Relaxed point defects in Al2C3N6 (R-3c)

Each is one defect in a periodic cell, named by the atoms that it adds and removes. Nearby atoms may have rearranged, and its site needn't be the most stable one. Unless it was free, the lattice is the bulk crystal's, which may come from another functional.

One interstitial N atom (Al16C24N49, charge -1), loosely relaxed in r2SCAN:
89
Lattice="-10.8581 0 0 -5.4291 -9.4034 0 -5.4291 -3.1345 9.1568" pbc="T T T"
Al -8.123 -1.557 0.04
Al -2.728 -1.542 0.043
Al -5.396 -6.292 0.055
Al -10.875 -6.215 0.056
N -10.418 -4.627 1.035
N -12.926 -9.386 1.081
N -7.523 -9.407 1.086
N -15.191 -7.611 1.085
N -9.81 -7.543 1.106
N -12.543 -6.522 1.09
N -4.799 -4.707 1.091
N -12.564 -2.845 1.09
N -6.992 -2.75 1.124
N -9.793 -1.774 1.079
N -4.363 -1.786 1.108
N -6.95 -6.67 1.158
N -8.837 -4.773 1.32
C -12.698 -9.295 2.276
C -7.287 -9.338 2.281
C -15.249 -7.873 2.276
C -9.837 -7.81 2.296
C -12.737 -6.364 2.284
C -7.201 -6.447 2.33
C -9.683 -4.612 2.266
C -4.578 -4.612 2.288
C -12.591 -3.117 2.279
C -7.094 -3.082 2.293
C -9.988 -1.652 2.279
C -4.567 -1.645 2.301
N -7.089 -9.206 3.477
N -12.506 -9.145 3.475
N -15.237 -8.125 3.471
N -9.794 -8.093 3.485
N -12.969 -6.272 3.48
N -7.487 -6.302 3.509
N -9.814 -4.481 3.545
N -4.389 -4.458 3.485
N -12.553 -3.385 3.47
N -7.096 -3.392 3.474
N -10.226 -1.584 3.475
N -4.815 -1.564 3.495
Al -16.281 -9.45 4.532
Al -10.854 -9.396 4.532
Al -13.573 -4.706 4.526
Al -8.185 -4.718 4.519
Al -8.126 -7.85 4.611
Al -13.576 -7.839 4.617
Al -10.835 -3.221 4.558
Al -5.456 -3.146 4.613
N -17.323 -8.13 5.62
N -16.893 -11.021 5.672
N -11.483 -10.973 5.655
N -14.612 -9.163 5.664
N -9.189 -9.166 5.662
N -11.915 -8.093 5.693
N -14.204 -6.284 5.669
N -8.74 -6.316 5.701
N -11.936 -4.464 5.662
N -6.493 -4.45 5.681
N -14.65 -3.393 5.666
N -9.208 -3.396 5.714
C -11.717 -10.87 6.85
C -17.149 -7.927 6.815
C -17.124 -10.887 6.862
C -14.58 -9.401 6.865
C -9.153 -9.412 6.857
C -11.709 -7.932 6.887
C -14.433 -6.172 6.866
C -8.984 -6.193 6.887
C -11.881 -4.711 6.853
C -6.454 -4.687 6.877
C -14.424 -3.226 6.855
C -9.008 -3.215 6.9
N -11.911 -10.704 8.043
N -16.959 -7.789 8.006
N -11.893 -4.953 8.05
N -14.16 -3.122 8.043
N -17.33 -10.69 8.055
N -9.183 -9.658 8.052
N -14.614 -9.637 8.061
N -11.465 -7.834 8.081
N -14.628 -5.994 8.057
N -9.197 -6 8.077
N -6.484 -4.922 8.076
N -8.767 -3.1 8.095
Al -18.981 -10.969 9.107
Al -13.564 -10.946 9.139
Al -16.315 -6.248 9.125
Al -10.848 -6.244 9.126

One interstitial N atom (Al16C24N49, charge -3), loosely relaxed in r2SCAN:
89
Lattice="-10.8581 0 0 -5.4291 -9.4034 0 -5.4291 -3.1345 9.1568" pbc="T T T"
Al -13.536 -7.764 0.026
Al -8.224 -7.842 0.026
Al -5.439 -6.28 0.022
Al -10.816 -3.207 0.027
Al -8.149 -1.553 0.022
Al -2.7 -1.574 0.023
Al -10.858 -6.269 0.094
N -12.953 -9.424 1.079
N -7.504 -9.428 1.072
N -15.268 -7.59 1.077
N -9.762 -7.499 1.122
N -12.466 -6.607 1.132
N -7.079 -6.505 1.082
N -10.34 -4.708 1.126
N -4.828 -4.706 1.087
N -12.545 -2.882 1.08
N -7.095 -2.868 1.091
N -9.803 -1.79 1.077
N -4.37 -1.824 1.092
C -12.701 -9.324 2.27
C -7.267 -9.342 2.267
C -15.312 -7.84 2.271
C -7.294 -6.341 2.273
C -4.597 -4.613 2.284
C -12.581 -3.148 2.272
C -7.125 -3.119 2.287
C -4.567 -1.677 2.29
C -9.994 -1.626 2.272
C -10.034 -7.424 2.394
C -12.264 -6.406 2.403
C -10.267 -4.983 2.397
N -10.851 -6.271 2.83
N -9.674 -8.207 3.416
N -13.122 -6.331 3.425
N -9.778 -4.273 3.42
N -12.49 -9.163 3.459
N -7.05 -9.199 3.455
N -15.297 -8.101 3.459
N -7.542 -6.243 3.462
N -4.408 -4.447 3.477
N -12.546 -3.41 3.462
N -7.072 -3.372 3.479
N -4.809 -1.604 3.483
N -10.224 -1.508 3.46
Al -16.288 -9.403 4.53
Al -10.772 -9.331 4.452
Al -8.196 -7.877 4.538
Al -13.579 -7.781 4.538
Al -13.549 -4.813 4.453
Al -8.253 -4.669 4.453
Al -10.804 -3.159 4.537
Al -5.431 -3.142 4.632
N -16.886 -10.992 5.625
N -14.614 -9.129 5.627
N -17.365 -8.091 5.626
N -11.459 -10.97 5.669
N -9.163 -9.193 5.679
N -11.914 -8.082 5.666
N -14.228 -6.281 5.678
N -8.771 -6.284 5.661
N -11.897 -4.449 5.664
N -6.495 -4.446 5.672
N -14.628 -3.408 5.674
N -9.18 -3.344 5.68
C -17.149 -10.89 6.819
C -14.572 -9.409 6.82
C -17.145 -7.916 6.819
C -11.718 -10.875 6.86
C -9.151 -9.413 6.877
C -11.713 -7.927 6.855
C -14.43 -6.18 6.875
C -9 -6.183 6.851
C -11.868 -4.699 6.853
C -6.443 -4.716 6.863
C -14.419 -3.225 6.864
C -8.991 -3.222 6.877
N -17.364 -10.726 8.005
N -14.607 -9.679 8.006
N -16.893 -7.814 8.006
N -11.938 -10.719 8.054
N -9.197 -9.637 8.077
N -11.474 -7.83 8.057
N -14.605 -6.025 8.075
N -9.2 -6.019 8.052
N -11.907 -4.956 8.054
N -6.461 -4.983 8.057
N -14.178 -3.106 8.058
N -8.771 -3.149 8.077
Al -10.861 -6.267 9.1

One interstitial N atom (Al16C24N49, charge +2, atomic moments summing to 0.7 μB), loosely relaxed in r2SCAN:
89
Lattice="-10.8581 0 0 -5.4291 -9.4034 0 -5.4291 -3.1345 9.1568" pbc="T T T"
Al -5.42 -6.14 0.003
Al -2.665 -1.665 0.086
Al -8.129 -1.527 0.053
N -8.296 -5.123 0.379
N -9.54 -4.939 1.014
N -7.506 -9.401 1.101
N -13.045 -9.342 1.115
N -9.77 -7.665 1.051
N -15.373 -7.478 1.122
N -12.452 -6.494 1.1
N -7.317 -5.845 1.086
N -4.804 -4.646 1.097
N -12.405 -2.983 1.096
N -9.774 -1.909 1.112
N -7.044 -2.772 1.175
N -4.293 -1.833 1.166
C -12.764 -9.278 2.304
C -7.283 -9.279 2.299
C -9.819 -7.888 2.264
C -15.353 -7.759 2.312
C -12.678 -6.336 2.294
C -7.416 -6.107 2.322
C -9.696 -4.74 2.271
C -4.581 -4.57 2.297
C -12.503 -3.194 2.297
C -10.004 -1.71 2.298
C -4.551 -1.659 2.348
C -7.132 -3.077 2.353
N -9.936 -4.509 3.411
N -12.531 -9.157 3.494
N -7.088 -9.116 3.496
N -15.261 -8.06 3.491
N -9.805 -8.082 3.461
N -7.476 -6.319 3.496
N -12.961 -6.244 3.477
N -4.398 -4.429 3.496
N -12.543 -3.386 3.5
N -7.144 -3.399 3.536
N -10.254 -1.58 3.483
N -4.86 -1.549 3.527
Al -16.283 -9.392 4.529
Al -10.896 -9.383 4.567
Al -13.576 -7.817 4.603
Al -13.596 -4.696 4.555
Al -10.93 -3.1 4.638
Al -8.141 -7.887 4.68
Al -8.071 -4.669 4.679
Al -5.409 -3.091 4.664
N -14.605 -9.163 5.623
N -9.244 -3.396 5.631
N -16.947 -10.944 5.651
N -9.214 -9.155 5.675
N -11.919 -8.049 5.668
N -14.199 -6.276 5.657
N -8.727 -6.266 5.671
N -11.919 -4.433 5.697
N -6.445 -4.41 5.71
N -14.622 -3.365 5.697
N -11.486 -10.949 5.813
N -17.339 -8.09 5.778
C -17.244 -10.89 6.832
C -14.635 -9.555 6.771
C -9.036 -3.342 6.832
C -9.187 -9.395 6.871
C -11.701 -7.859 6.854
C -14.402 -6.165 6.853
C -8.967 -6.201 6.878
C -11.864 -4.666 6.896
C -6.409 -4.681 6.897
C -14.464 -3.217 6.9
C -11.767 -10.814 6.992
C -17.074 -7.951 6.961
N -14.769 -9.968 7.914
N -17.474 -10.776 8.026
N -11.443 -7.741 8.042
N -14.583 -5.984 8.048
N -8.768 -3.338 8.02
N -9.234 -9.633 8.067
N -9.156 -6.079 8.073
N -6.451 -4.954 8.081
N -11.874 -4.893 8.099
N -14.279 -3.123 8.103
N -12.022 -10.614 8.189
N -16.759 -7.879 8.154
Al -13.708 -11.202 8.985
Al -16.23 -6.203 9.047
Al -19.1 -10.958 9.136
Al -16.325 -9.604 9.094
Al -10.836 -6.208 9.145

One interstitial N atom (Al16C24N49, charge -2, atomic moments summing to 0.8 μB), loosely relaxed in r2SCAN:
89
Lattice="-10.8581 0 0 -5.4291 -9.4034 0 -5.4291 -3.1345 9.1568" pbc="T T T"
Al -13.55 -7.787 0.012
Al -8.198 -7.846 0.009
Al -10.854 -6.272 0.047
Al -5.441 -6.276 0.028
Al -10.826 -3.188 0.01
Al -8.144 -1.554 0.028
Al -2.7 -1.573 0.027
N -12.951 -9.419 1.083
N -7.499 -9.427 1.072
N -15.268 -7.593 1.072
N -9.766 -7.531 1.113
N -12.484 -6.591 1.117
N -7.085 -6.509 1.084
N -10.314 -4.703 1.118
N -4.824 -4.707 1.086
N -12.54 -2.884 1.08
N -7.096 -2.871 1.089
N -9.805 -1.79 1.07
N -4.369 -1.824 1.086
C -12.706 -9.32 2.275
C -7.269 -9.337 2.268
C -15.307 -7.841 2.267
C -7.293 -6.347 2.276
C -4.587 -4.613 2.281
C -12.577 -3.145 2.273
C -7.131 -3.124 2.284
C -4.568 -1.666 2.281
C -9.998 -1.634 2.266
C -10.032 -7.449 2.373
C -12.292 -6.402 2.379
C -10.247 -4.965 2.38
N -10.852 -6.274 2.672
N -12.498 -9.158 3.466
N -7.067 -9.19 3.46
N -15.284 -8.095 3.458
N -9.725 -8.135 3.469
N -13.044 -6.325 3.469
N -7.539 -6.249 3.467
N -4.392 -4.449 3.475
N -9.811 -4.349 3.47
N -12.541 -3.405 3.463
N -7.084 -3.377 3.477
N -4.807 -1.58 3.475
N -10.227 -1.529 3.457
Al -16.285 -9.407 4.524
Al -10.799 -9.348 4.479
Al -13.548 -4.787 4.476
Al -8.226 -4.68 4.477
Al -8.182 -7.867 4.555
Al -13.585 -7.792 4.554
Al -10.817 -3.151 4.553
Al -5.431 -3.136 4.624
N -16.89 -10.987 5.635
N -14.616 -9.133 5.634
N -17.362 -8.095 5.633
N -11.462 -10.964 5.665
N -9.175 -9.173 5.683
N -11.923 -8.09 5.67
N -14.216 -6.278 5.682
N -8.756 -6.283 5.67
N -11.902 -4.439 5.671
N -6.494 -4.447 5.666
N -14.623 -3.406 5.667
N -9.189 -3.36 5.682
C -17.148 -10.887 6.828
C -14.575 -9.409 6.827
C -17.144 -7.924 6.826
C -11.719 -10.873 6.857
C -9.155 -9.407 6.879
C -11.717 -7.931 6.859
C -14.427 -6.178 6.878
C -8.995 -6.183 6.86
C -11.868 -4.695 6.86
C -6.443 -4.717 6.857
C -14.417 -3.225 6.858
C -8.994 -3.227 6.877
N -17.36 -10.724 8.017
N -14.609 -9.677 8.015
N -16.894 -7.823 8.014
N -11.937 -10.719 8.051
N -9.196 -9.641 8.077
N -11.474 -7.831 8.057
N -14.609 -6.022 8.077
N -9.201 -6.02 8.058
N -11.904 -4.955 8.058
N -6.463 -4.984 8.051
N -14.176 -3.11 8.052
N -8.768 -3.146 8.075
Al -10.863 -6.269 9.108

One interstitial Al atom (Al17C24N48, charge +3), loosely relaxed in r2SCAN:
89
Lattice="-10.8581 0 0 -5.4291 -9.4034 0 -5.4291 -3.1345 9.1568" pbc="T T T"
Al -8.141 -4.703 0.018
Al -10.899 -6.314 0.073
Al -5.367 -6.286 0.073
Al -2.713 -1.567 0.055
Al -8.155 -1.505 0.074
N -9.774 -7.596 1.048
N -7.196 -6.209 1.037
N -9.915 -4.769 1.034
N -7.312 -3.129 1.037
N -9.832 -1.843 1.048
N -12.97 -9.43 1.148
N -7.513 -9.389 1.108
N -15.252 -7.56 1.148
N -12.491 -6.523 1.145
N -4.821 -4.67 1.051
N -12.517 -2.903 1.108
N -4.4 -1.816 1.108
C -9.832 -7.861 2.25
C -10.032 -1.662 2.249
C -12.73 -9.33 2.342
C -7.293 -9.293 2.308
C -15.287 -7.82 2.341
C -12.7 -6.361 2.338
C -7.324 -6.242 2.281
C -9.886 -4.644 2.278
C -4.568 -4.587 2.253
C -7.227 -3.224 2.281
C -12.547 -3.141 2.308
C -4.595 -1.673 2.308
N -9.818 -8.109 3.443
N -4.364 -4.449 3.448
N -10.254 -1.552 3.443
N -12.52 -9.16 3.534
N -7.104 -9.134 3.504
N -15.249 -8.088 3.533
N -12.955 -6.26 3.53
N -7.499 -6.272 3.469
N -9.832 -4.482 3.468
N -12.508 -3.383 3.504
N -7.122 -3.361 3.47
N -4.831 -1.588 3.504
Al -16.323 -9.406 4.538
Al -10.84 -9.434 4.54
Al -13.554 -4.672 4.54
Al -8.167 -7.869 4.641
Al -13.574 -7.833 4.564
Al -8.149 -4.706 4.613
Al -10.879 -3.106 4.639
Al -5.402 -3.136 4.64
N -6.475 -4.453 5.649
N -16.89 -10.954 5.68
N -11.465 -10.989 5.736
N -14.604 -9.177 5.714
N -9.214 -9.158 5.68
N -17.358 -8.094 5.737
N -11.893 -8.06 5.712
N -14.223 -6.268 5.716
N -8.768 -6.28 5.654
N -11.903 -4.43 5.737
N -14.62 -3.408 5.679
N -9.201 -3.38 5.653
C -9.019 -6.179 6.846
C -6.432 -4.721 6.841
C -8.988 -3.21 6.844
C -17.123 -10.868 6.876
C -11.684 -10.879 6.931
C -9.172 -9.4 6.877
C -14.494 -9.315 6.902
C -17.151 -7.955 6.931
C -11.834 -7.897 6.901
C -14.395 -6.298 6.905
C -11.886 -4.68 6.93
C -14.427 -3.248 6.874
N -9.226 -6.015 8.039
N -6.464 -4.98 8.035
N -8.744 -3.109 8.037
N -17.315 -10.723 8.076
N -11.881 -10.697 8.133
N -9.199 -9.638 8.077
N -14.405 -9.409 8.146
N -16.893 -7.871 8.133
N -11.8 -7.774 8.145
N -14.519 -6.331 8.149
N -11.94 -4.945 8.132
N -14.203 -3.152 8.074
Al -19.002 -10.974 9.133
Al -13.556 -11.033 9.114
Al -16.352 -6.255 9.114
Al -10.82 -6.227 9.116

One interstitial Al atom (Al17C24N48, charge +2, atomic moments summing to 0.5 μB), loosely relaxed in r2SCAN:
89
Lattice="-10.8581 0 0 -5.4291 -9.4034 0 -5.4291 -3.1345 9.1568" pbc="T T T"
Al -8.148 -4.702 0.014
Al -10.88 -6.294 0.061
Al -5.382 -6.285 0.061
Al -2.718 -1.563 0.055
Al -8.155 -1.525 0.061
N -7.212 -6.232 1.034
N -9.924 -4.735 1.04
N -7.279 -3.134 1.033
N -12.963 -9.433 1.123
N -7.523 -9.387 1.112
N -15.254 -7.564 1.135
N -9.79 -7.591 1.062
N -12.487 -6.516 1.13
N -4.811 -4.687 1.06
N -12.507 -2.891 1.101
N -9.821 -1.826 1.06
N -4.398 -1.828 1.112
C -12.722 -9.327 2.317
C -7.292 -9.295 2.312
C -9.833 -7.853 2.263
C -15.29 -7.83 2.328
C -12.7 -6.353 2.323
C -7.329 -6.251 2.283
C -9.883 -4.628 2.291
C -4.571 -4.591 2.262
C -7.213 -3.231 2.283
C -12.545 -3.137 2.3
C -10.024 -1.665 2.263
C -4.596 -1.673 2.31
N -12.514 -9.155 3.508
N -7.096 -9.145 3.507
N -15.246 -8.098 3.519
N -9.803 -8.102 3.456
N -12.955 -6.255 3.514
N -7.49 -6.271 3.48
N -9.819 -4.483 3.488
N -4.375 -4.439 3.457
N -12.519 -3.381 3.496
N -7.12 -3.363 3.479
N -10.255 -1.572 3.457
N -4.828 -1.577 3.505
Al -16.303 -9.417 4.543
Al -10.847 -9.414 4.542
Al -13.568 -4.677 4.54
Al -8.147 -7.854 4.639
Al -13.569 -7.834 4.564
Al -8.143 -4.708 4.619
Al -10.885 -3.127 4.64
Al -5.421 -3.128 4.642
N -16.896 -10.964 5.682
N -11.468 -10.97 5.728
N -14.601 -9.177 5.699
N -9.204 -9.154 5.67
N -17.345 -8.102 5.725
N -11.9 -8.057 5.707
N -14.227 -6.268 5.694
N -8.766 -6.283 5.67
N -11.918 -4.442 5.734
N -6.473 -4.448 5.677
N -14.626 -3.395 5.678
N -9.212 -3.389 5.667
C -17.125 -10.867 6.878
C -11.696 -10.877 6.922
C -9.174 -9.397 6.867
C -14.505 -9.309 6.894
C -17.147 -7.949 6.919
C -11.835 -7.912 6.904
C -14.386 -6.288 6.89
C -9.018 -6.187 6.862
C -11.886 -4.691 6.927
C -6.428 -4.716 6.868
C -14.427 -3.244 6.873
C -9.001 -3.215 6.857
N -17.32 -10.71 8.077
N -11.899 -10.715 8.126
N -9.208 -9.643 8.066
N -14.436 -9.406 8.145
N -16.904 -7.854 8.121
N -14.501 -6.308 8.14
N -9.228 -6.023 8.055
N -11.927 -4.952 8.129
N -6.462 -4.982 8.061
N -14.193 -3.151 8.072
N -8.758 -3.108 8.051
N -11.79 -7.807 8.156
Al -19.006 -10.969 9.129
Al -13.569 -11.018 9.121
Al -16.324 -6.263 9.124
Al -10.831 -6.244 9.126

One interstitial C atom (Al16C25N48, charge +4), loosely relaxed in r2SCAN:
89
Lattice="-10.8581 0 0 -5.4291 -9.4034 0 -5.4291 -3.1345 9.1568" pbc="T T T"
Al -10.971 -6.177 0.039
Al -5.506 -5.893 0.03
Al -8.164 -1.527 0.028
C -6.005 -8.63 0.338
N -15.803 -8.068 0.92
N -7.167 -6.453 0.933
N -6.968 -9.361 0.968
N -13.082 -9.3 1.089
N -9.867 -7.541 1.139
N -12.669 -6.48 1.051
N -10.305 -4.688 1.079
N -4.824 -4.577 1.096
N -12.515 -2.828 1.083
N -7.075 -2.766 1.125
N -9.805 -1.796 1.121
N -4.271 -1.711 1.164
C -15.513 -8.133 2.179
C -7.327 -6.359 2.168
C -7.023 -9.389 2.259
C -12.74 -9.271 2.268
C -9.832 -7.832 2.328
C -12.778 -6.375 2.266
C -10 -4.606 2.264
C -4.533 -4.585 2.286
C -12.535 -3.134 2.272
C -7.1 -3.078 2.304
C -9.966 -1.672 2.324
C -4.508 -1.635 2.361
N -15.176 -8.063 3.303
N -7.162 -9.383 3.426
N -7.509 -6.331 3.367
N -9.736 -4.46 3.449
N -12.48 -9.194 3.457
N -9.734 -8.138 3.507
N -12.91 -6.313 3.477
N -4.296 -4.535 3.471
N -12.468 -3.434 3.452
N -7.042 -3.401 3.484
N -10.185 -1.575 3.526
N -4.802 -1.607 3.556
Al -10.809 -9.421 4.532
Al -13.493 -4.742 4.543
Al -8.092 -4.7 4.51
Al -5.352 -3.261 4.547
Al -13.459 -7.824 4.62
Al -10.806 -3.223 4.606
Al -16.238 -9.569 4.677
Al -8.166 -7.802 4.677
N -14.576 -9.133 5.6
N -17.306 -8.165 5.564
N -11.835 -8.133 5.636
N -6.402 -4.514 5.616
N -14.576 -3.406 5.622
N -16.859 -11.079 5.694
N -14.127 -6.315 5.677
N -8.709 -6.252 5.663
N -11.845 -4.511 5.663
N -9.146 -3.421 5.742
N -9.158 -9.136 5.799
N -11.393 -10.972 5.921
C -14.581 -9.361 6.799
C -17.119 -7.938 6.769
C -11.698 -7.886 6.821
C -9.008 -6.153 6.844
C -6.411 -4.749 6.813
C -14.396 -3.22 6.811
C -17.107 -10.91 6.872
C -14.39 -6.185 6.866
C -11.849 -4.668 6.874
C -8.994 -3.243 6.935
C -9.227 -9.376 6.986
C -11.51 -11.161 7.084
N -17.328 -10.659 8.045
N -14.67 -9.59 7.994
N -16.926 -7.791 7.96
N -11.553 -7.703 8.02
N -9.253 -5.993 8.031
N -6.491 -4.971 8.013
N -14.208 -3.084 8.014
N -14.618 -5.988 8.052
N -11.908 -4.828 8.085
N -9.377 -9.674 8.185
N -8.815 -3.128 8.158
N -11.883 -11.299 8.293
Al -18.92 -10.979 9.003
Al -13.861 -10.863 9.059
Al -16.274 -6.247 9.095
Al -10.886 -6.093 9.138
Al -8.147 -4.804 9.104

One interstitial C atom (Al16C25N48, charge +3, atomic moments summing to 0.6 μB), loosely relaxed in r2SCAN:
89
Lattice="-10.8581 0 0 -5.4291 -9.4034 0 -5.4291 -3.1345 9.1568" pbc="T T T"
Al -10.943 -6.2 0.036
Al -5.501 -6.061 0.047
Al -8.143 -1.554 0.028
C -5.91 -8.694 0.269
N -6.985 -9.33 0.96
N -4.976 -7.897 0.977
N -7.229 -6.416 0.988
N -13.056 -9.329 1.086
N -9.862 -7.561 1.11
N -12.644 -6.512 1.051
N -10.295 -4.704 1.094
N -4.825 -4.665 1.088
N -12.504 -2.846 1.085
N -7.06 -2.809 1.118
N -9.791 -1.816 1.102
N -4.265 -1.741 1.166
C -7.049 -9.281 2.232
C -15.525 -8.011 2.211
C -7.371 -6.322 2.214
C -12.735 -9.285 2.269
C -9.842 -7.835 2.304
C -12.766 -6.384 2.263
C -10.007 -4.606 2.28
C -4.548 -4.621 2.28
C -12.535 -3.136 2.276
C -7.098 -3.096 2.304
C -9.972 -1.664 2.3
C -4.507 -1.645 2.361
N -15.182 -8.038 3.344
N -7.126 -9.245 3.418
N -7.529 -6.288 3.419
N -12.481 -9.193 3.459
N -9.759 -8.116 3.49
N -12.91 -6.304 3.472
N -4.317 -4.517 3.465
N -9.758 -4.441 3.466
N -12.481 -3.425 3.46
N -7.058 -3.389 3.491
N -10.202 -1.554 3.498
N -4.806 -1.6 3.554
Al -10.809 -9.403 4.526
Al -13.512 -4.737 4.536
Al -8.11 -4.698 4.523
Al -16.265 -9.518 4.629
Al -13.486 -7.835 4.607
Al -10.821 -3.188 4.609
Al -5.369 -3.242 4.56
Al -8.158 -7.805 4.65
N -14.599 -9.138 5.599
N -17.318 -8.139 5.598
N -11.856 -8.14 5.648
N -6.418 -4.513 5.616
N -14.589 -3.404 5.632
N -16.881 -11.039 5.672
N -14.136 -6.312 5.67
N -8.729 -6.263 5.673
N -11.86 -4.488 5.662
N -9.163 -3.408 5.741
N -9.168 -9.149 5.755
N -11.437 -11.02 5.891
C -14.591 -9.374 6.797
C -17.127 -7.936 6.8
C -11.693 -7.937 6.839
C -6.412 -4.751 6.813
C -14.394 -3.234 6.821
C -17.109 -10.899 6.858
C -9.196 -9.406 6.945
C -14.391 -6.195 6.861
C -9.003 -6.167 6.86
C -11.845 -4.692 6.865
C -8.983 -3.237 6.933
C -11.576 -11.144 7.061
N -17.309 -10.686 8.042
N -14.662 -9.608 7.992
N -16.922 -7.806 7.993
N -11.512 -7.794 8.038
N -6.476 -4.974 8.013
N -14.183 -3.114 8.021
N -9.301 -9.697 8.144
N -14.61 -6.013 8.051
N -9.227 -6.008 8.052
N -11.893 -4.896 8.071
N -8.768 -3.123 8.147
N -11.864 -11.083 8.309
Al -18.906 -11 9.005
Al -13.791 -10.85 9.071
Al -16.269 -6.259 9.099
Al -10.871 -6.179 9.128
Al -8.124 -4.786 9.124

N in place of one Al atom (Al15C24N49, charge +2, atomic moments summing to 1.5 μB), loosely relaxed in r2SCAN:
88
Lattice="-10.8581 0 0 -5.4291 -9.4034 0 -5.4291 -3.1345 9.1568" pbc="T T T"
Al -5.451 -6.24 0.021
Al -8.093 -1.568 0.012
Al -2.738 -1.603 0.008
Al -10.842 -6.253 0.082
N -12.944 -9.402 1.076
N -7.496 -9.435 1.148
N -15.278 -7.606 1.145
N -9.8 -7.6 1.113
N -12.535 -6.515 1.11
N -7.101 -6.524 1.082
N -10.229 -4.68 1.115
N -4.821 -4.725 1.095
N -12.528 -2.884 1.072
N -7.103 -2.87 1.095
N -9.797 -1.772 1.141
N -4.36 -1.83 1.092
C -12.649 -9.31 2.261
C -7.095 -9.292 2.265
C -15.356 -8.014 2.266
C -9.766 -7.867 2.297
C -12.786 -6.41 2.294
C -7.326 -6.299 2.265
C -4.62 -4.644 2.3
C -10.019 -4.516 2.3
C -12.602 -3.186 2.256
C -7.139 -3.081 2.3
C -4.528 -1.686 2.295
C -10.118 -1.495 2.259
N -12.413 -9.151 3.447
N -12.592 -3.469 3.443
N -6.784 -9.061 3.47
N -15.318 -8.39 3.474
N -9.652 -8.158 3.481
N -13.098 -6.365 3.477
N -7.577 -6.159 3.45
N -4.446 -4.505 3.5
N -9.83 -4.27 3.484
N -7.113 -3.296 3.502
N -4.73 -1.596 3.496
N -10.471 -1.344 3.466
N -16.289 -9.404 3.909
Al -10.755 -9.426 4.529
Al -13.639 -4.78 4.535
Al -8.189 -4.59 4.541
Al -13.507 -7.902 4.621
Al -8.123 -7.715 4.623
Al -10.974 -3.167 4.632
Al -5.433 -3.138 4.625
N -11.792 -8.061 5.638
N -8.865 -6.173 5.624
N -11.94 -4.589 5.633
N -11.386 -10.95 5.683
N -9.086 -9.11 5.707
N -14.226 -6.376 5.704
N -6.543 -4.393 5.694
N -14.648 -3.467 5.694
N -9.289 -3.297 5.72
N -17.162 -11.259 5.766
N -14.197 -9.234 5.762
N -17.484 -7.718 5.776
C -11.644 -7.916 6.841
C -9.058 -6.127 6.83
C -11.886 -4.784 6.837
C -17.208 -10.967 6.92
C -11.667 -10.866 6.866
C -14.432 -9.414 6.919
C -9.094 -9.386 6.896
C -17.191 -7.812 6.926
C -14.451 -6.231 6.895
C -6.477 -4.678 6.877
C -14.428 -3.269 6.876
C -9.044 -3.181 6.909
N -11.477 -7.831 8.048
N -9.209 -6.037 8.039
N -11.891 -4.971 8.045
N -17.301 -10.665 8.121
N -11.904 -10.719 8.059
N -9.178 -9.673 8.087
N -14.638 -9.644 8.119
N -16.872 -7.87 8.125
N -14.65 -6.014 8.086
N -6.485 -4.958 8.07
N -14.175 -3.139 8.068
N -8.749 -3.124 8.099
Al -18.963 -10.995 9.105
Al -13.569 -10.95 9.106
Al -16.326 -6.277 9.112
Al -10.862 -6.275 9.139

N in place of one Al atom (Al15C24N49, charge -2), loosely relaxed in r2SCAN:
88
Lattice="-10.8581 0 0 -5.4291 -9.4034 0 -5.4291 -3.1345 9.1568" pbc="T T T"
Al -8.164 -1.57 0.026
Al -2.693 -1.551 0.03
Al -5.418 -6.335 0.096
N -9.837 -1.748 0.912
N -7.521 -9.407 0.99
N -12.94 -9.434 1.128
N -9.797 -7.535 1.097
N -12.535 -6.494 1.119
N -7.091 -6.529 1.094
N -10.207 -4.698 1.137
N -4.803 -4.732 1.101
N -12.535 -2.858 1.107
N -7.097 -2.885 1.084
N -4.378 -1.828 1.108
N -15.217 -7.629 1.199
C -7.374 -9.25 2.224
C -10.016 -1.813 2.153
C -12.702 -9.308 2.317
C -9.86 -7.803 2.289
C -12.711 -6.325 2.305
C -7.3 -6.346 2.286
C -10.024 -4.674 2.343
C -4.595 -4.627 2.299
C -12.597 -3.118 2.296
C -7.155 -3.13 2.279
C -4.579 -1.667 2.3
C -15.261 -7.962 2.393
N -10.233 -1.949 3.307
N -7.263 -9.019 3.387
N -12.468 -9.118 3.505
N -9.857 -8.06 3.485
N -12.913 -6.205 3.505
N -7.541 -6.219 3.474
N -4.415 -4.458 3.494
N -12.601 -3.385 3.488
N -7.138 -3.373 3.475
N -4.82 -1.571 3.495
N -15.028 -8.186 3.594
N -9.876 -4.617 3.552
Al -10.82 -9.396 4.542
N -15.509 -9.113 4.526
Al -13.59 -4.662 4.541
Al -8.199 -4.705 4.532
Al -8.11 -7.836 4.617
Al -13.392 -7.711 4.627
Al -10.903 -3.117 4.606
Al -5.47 -3.142 4.619
N -14.624 -8.904 5.615
N -14.169 -6.215 5.622
N -6.514 -4.449 5.641
N -9.198 -3.36 5.627
N -11.494 -10.968 5.657
N -9.203 -9.163 5.703
N -11.845 -8.058 5.711
N -8.878 -6.235 5.65
N -11.922 -4.514 5.661
N -14.666 -3.369 5.675
N -17.002 -11.225 5.793
N -17.565 -7.789 5.837
C -14.635 -9.392 6.76
C -14.413 -6.17 6.819
C -6.469 -4.729 6.832
C -9.015 -3.223 6.824
C -17.15 -10.986 6.948
C -11.72 -10.877 6.856
C -9.169 -9.429 6.895
C -11.677 -7.927 6.914
C -9.052 -6.159 6.852
C -11.876 -4.743 6.855
C -14.411 -3.212 6.861
C -17.254 -7.817 6.981
N -14.615 -9.681 7.955
N -14.604 -6.063 8.012
N -6.494 -4.995 8.017
N -14.12 -3.126 8.04
N -8.796 -3.141 8.022
N -11.909 -10.73 8.051
N -9.213 -9.701 8.09
N -11.467 -7.851 8.109
N -9.201 -6.034 8.064
N -11.897 -4.976 8.058
N -17.314 -10.694 8.153
N -16.879 -7.827 8.173
Al -18.945 -10.984 9.137
Al -13.593 -11.003 9.099
Al -16.269 -6.279 9.125
Al -10.848 -6.267 9.123
Al -16.294 -9.361 9.155
